Relaxed crystal structures

La3As2O7Br (P42/mnm), relaxed in r2SCAN:
{"group": "P4_2/mnm", "cell": {"a": 13.09, "c": 5.6}, "sites": [["La", "4f", 0.239, 0.239, 0], ["La", "8i", 0.0458, 0.6375, 0], ["As", "8i", 0.2867, 0.5287, 0], ["O", "4d", 0, 0.5, 0.25], ["O", "8i", 0.207, 0.4205, 0], ["O", "16k", 0.093, 0.2806, 0.2644], ["Br", "4g", 0.1469, 0.8531, 0]]}

CsBrO4 (I41/amd), relaxed in r2SCAN:
{"group": "I4_1/amd", "origin": 2, "cell": {"a": 5.739, "c": 14.746}, "sites": [["Cs", "4a", 0, 0.75, 0.125], ["Br", "4b", 0, 0.25, 0.375], ["O", "16h", 0, 0.0172, 0.3126]]}

Si2O3Br2 (I213), relaxed in r2SCAN:
{"group": "I2_13", "cell": {"a": 8.597}, "sites": [["Si", "8a", 0.1508, 0.1508, 0.1508], ["O", "12b", 0.0974, 0, 0.25], ["Br", "8a", 0.2972, 0.2972, 0.2972]]}

Sr2SiO3Br2 (I4/m), relaxed in r2SCAN:
{"group": "I4/m", "cell": {"a": 11.478, "c": 9.638}, "sites": [["Sr", "16i", 0.2518, 0.0885, 0.2625], ["Si", "8h", 0.0922, 0.1798, 0], ["O", "8h", 0.1596, 0.0512, 0], ["O", "16i", 0.1244, 0.2423, 0.1443], ["Br", "8h", 0.3956, 0.2385, 0], ["Br", "4d", 0, 0.5, 0.25], ["Br", "4e", 0, 0, 0.3052]]}

Si4O7BrCl (C2/m), relaxed in r2SCAN:
{"group": "C2/m", "cell": {"a": 16.71, "b": 16.827, "c": 11.339, "beta": 131.18}, "sites": [["Si", "8j", 0.4047, 0.2833, -0.0039], ["Si", "8j", 0.2863, 0.4068, 0.0323], ["Si", "8j", 0.4264, 0.1726, 0.2357], ["Si", "8j", 0.3077, 0.2964, 0.2722], ["O", "8j", 0.3738, 0.3637, 0.0355], ["O", "8j", 0.398, 0.238, 0.3075], ["O", "8j", 0.4413, 0.2157, 0.1242], ["O", "8j", 0.2921, 0.3714, 0.1702], ["O", "8j", 0.3031, 0.2515, 0.8237], ["O", "8j", 0.1687, 0.3916, 0.8651], ["O", "4g", 0, 0.1969, 0], ["O", "4i", 0.8109, 0, 0.0593], ["Cl", "8j", 0.5621, 0.1154, 0.4084], ["Br", "8j", 0.3542, 0.3407, 0.4906]]}

Si3O4Br2Cl2 (I41), relaxed in r2SCAN:
{"group": "I4_1", "cell": {"a": 11.735, "c": 9.351}, "sites": [["Si", "4a", 0, 0, 0], ["Si", "8b", 0.8031, 0.1394, 0.1303], ["O", "8b", 0.8202, 0.2496, 0.2302], ["O", "8b", 0.9259, 0.0826, 0.1007], ["Br", "8b", 0.6904, 0.0166, 0.2361], ["Cl", "8b", 0.1049, 0.0944, 0.8749]]}

Si3O4BrCl3 (C2), relaxed in r2SCAN:
{"group": "I2", "cell": {"a": 11.77, "b": 9.288, "c": 11.802, "beta": 89.86}, "sites": [["Si", "2a", 0, 0, 0], ["Si", "2b", 0.5, 0.2499, 0], ["Si", "4c", 0.1396, 0.1306, 0.8037], ["Si", "4c", 0.3044, 0.38, 0.8605], ["O", "4c", 0.2508, 0.2286, 0.8217], ["O", "4c", 0.322, 0.4791, 0.7501], ["O", "4c", 0.0815, 0.1016, 0.9254], ["O", "4c", 0.4264, 0.3512, 0.9178], ["Br", "4c", 0.0198, 0.241, 0.6915], ["Cl", "4c", 0.2002, 0.4802, 0.9722], ["Cl", "4c", 0.0953, 0.8742, 0.103], ["Cl", "4c", 0.6051, 0.1243, 0.9063]]}

Si3O4BrCl3 (C2), relaxed in PBE0:
{"group": "I2", "cell": {"a": 11.557, "b": 9.4, "c": 11.835, "beta": 89.72}, "sites": [["Si", "2a", 0, 0, 0], ["Si", "2b", 0.5, 0.2603, 0], ["Si", "4c", 0.1352, 0.1378, 0.7994], ["Si", "4c", 0.2962, 0.3908, 0.8644], ["O", "4c", 0.2423, 0.2435, 0.82], ["O", "4c", 0.3172, 0.4945, 0.7585], ["O", "4c", 0.0772, 0.0996, 0.9195], ["O", "4c", 0.4183, 0.3598, 0.9245], ["Br", "4c", 0.0073, 0.2397, 0.6904], ["Cl", "4c", 0.187, 0.4841, 0.9761], ["Cl", "4c", 0.1046, 0.8756, 0.0946], ["Cl", "4c", 0.598, 0.1358, 0.898]]}

NaBrO3 (P213), relaxed in r2SCAN:
{"group": "P2_13", "cell": {"a": 6.672}, "sites": [["Na", "4a", 0.0773, 0.0773, 0.0773], ["Br", "4a", 0.4038, 0.4038, 0.4038], ["O", "12b", 0.2853, 0.5983, 0.5056]]}

Si3O4BrCl3 (C2), relaxed in r2SCAN:
{"group": "I2", "cell": {"a": 9.304, "b": 13.752, "c": 9.321, "beta": 89.38}, "sites": [["Si", "2a", 0, 0, 0], ["Si", "2b", 0.5, 0.7495, 0], ["Si", "4c", 0.1164, 0.1115, 0.2617], ["Si", "4c", 0.7351, 0.8876, 0.1157], ["O", "4c", 0.0132, 0.0671, 0.141], ["O", "4c", 0.0201, 0.1832, 0.3589], ["O", "4c", 0.8587, 0.9329, 0.0145], ["O", "4c", 0.641, 0.8159, 0.0185], ["Br", "4c", 0.2055, -0.005, 0.3941], ["Cl", "4c", 0.2789, 0.1872, 0.167], ["Cl", "4c", 0.6093, 0.9948, 0.1973], ["Cl", "4c", 0.8247, 0.812, 0.2786]]}

Si3O4BrCl3 (C2), relaxed in r2SCAN:
{"group": "I2", "cell": {"a": 12.8, "b": 8.763, "c": 10.234, "beta": 92.42}, "sites": [["Si", "2a", 0, -0.0005, 0], ["Si", "2a", 0, 0.5, 0], ["Si", "4c", 0.1129, 0.2549, 0.1672], ["Si", "4c", 0.1142, 0.7518, 0.8448], ["O", "4c", 0.0548, 0.1035, 0.1129], ["O", "4c", 0.0907, 0.3943, 0.0669], ["O", "4c", 0.0499, 0.6041, 0.8892], ["O", "4c", 0.0883, 0.8945, 0.937], ["Br", "4c", 0.2815, 0.2161, 0.1856], ["Cl", "4c", 0.0564, 0.3065, 0.3435], ["Cl", "4c", 0.2692, 0.7094, 0.8603], ["Cl", "4c", 0.0719, 0.7997, 0.6567]]}

Si3O4Br2Cl2 (I-4), relaxed in r2SCAN:
{"group": "I-4", "cell": {"a": 9.372, "c": 13.636}, "sites": [["Si", "2a", 0, 0, 0], ["Si", "2d", 0, 0.5, 0.75], ["Si", "8g", 0.2628, 0.1137, 0.112], ["O", "8g", 0.1403, 0.0122, 0.0678], ["O", "8g", 0.3595, 0.0171, 0.1831], ["Br", "8g", 0.3936, 0.2028, 0.9939], ["Cl", "8g", 0.1724, 0.2747, 0.1898]]}

Si3O4Br2Cl2 (P1), no spin, relaxed in r2SCAN:
{"group": "P1", "cell": {"a": 9.35, "b": 9.677, "c": 14.076, "alpha": 82.7, "beta": 79.92, "gamma": 73.65}, "sites": [["Si", "1a", 0, 0, 0], ["Si", "1a", -0.0134, 0.7701, 0.3684], ["Si", "1a", 0.0794, 0.7294, 0.1441], ["Si", "1a", 0.1376, 0.2587, 0.9438], ["Si", "1a", 0.1741, 0.5956, 0.5229], ["Si", "1a", 0.4609, 0.2645, 0.8475], ["Si", "1a", 0.5011, 0.9463, 0.5851], ["Si", "1a", 0.5215, 0.4792, 0.4905], ["Si", "1a", 0.5993, 0.2024, 0.6355], ["Si", "1a", 0.6524, 0.0923, 1.0006], ["Si", "1a", 0.6652, 0.7337, 0.4251], ["Si", "1a", 0.9825, 0.4657, 0.1037], ["O", "1a", 0.0041, 0.6254, 0.0998], ["O", "1a", 0.0221, 0.8914, 0.0961], ["O", "1a", 0.027, 0.7272, 0.2588], ["O", "1a", 0.0949, 0.1158, 0.9986], ["O", "1a", 0.1012, 0.38, 0.0197], ["O", "1a", 0.127, 0.6904, 0.4251], ["O", "1a", 0.3154, 0.2167, 0.905], ["O", "1a", 0.3512, 0.5744, 0.5219], ["O", "1a", 0.494, 0.2136, 0.7395], ["O", "1a", 0.5696, 0.8662, 0.4878], ["O", "1a", 0.5549, 0.0921, 0.5763], ["O", "1a", 0.6032, 0.1852, 0.9028], ["O", "1a", 0.5714, 0.3585, 0.5764], ["O", "1a", 0.631, 0.5847, 0.4745], ["O", "1a", 0.8247, 0.0864, 0.0039], ["O", "1a", 0.8428, 0.715, 0.4216], ["Br", "1a", 0.0786, 0.8789, 0.8708], ["Br", "1a", 0.4228, 0.499, 0.8409], ["Br", "1a", 0.5382, 0.3768, 0.3574], ["Br", "1a", 0.938, 0.0045, 0.3705], ["Br", "1a", 0.3253, 0.6532, 0.1144], ["Br", "1a", 1.0111, 0.3418, 0.8223], ["Br", "1a", 0.8365, 0.1252, 0.6552], ["Br", "1a", 0.6052, 0.7815, 0.2787], ["Cl", "1a", 0.0203, 0.3591, 0.2343], ["Cl", "1a", 0.058, 0.6997, 0.6399], ["Cl", "1a", 0.1305, 0.4005, 0.5295], ["Cl", "1a", 0.2737, -0.0037, 0.6002], ["Cl", "1a", 0.5209, 0.1879, 0.1173], ["Cl", "1a", 0.5741, 0.8156, 0.7012], ["Cl", "1a", 0.6306, 0.8894, 1.002], ["Cl", "1a", 0.77, 0.4797, 0.0827]]}
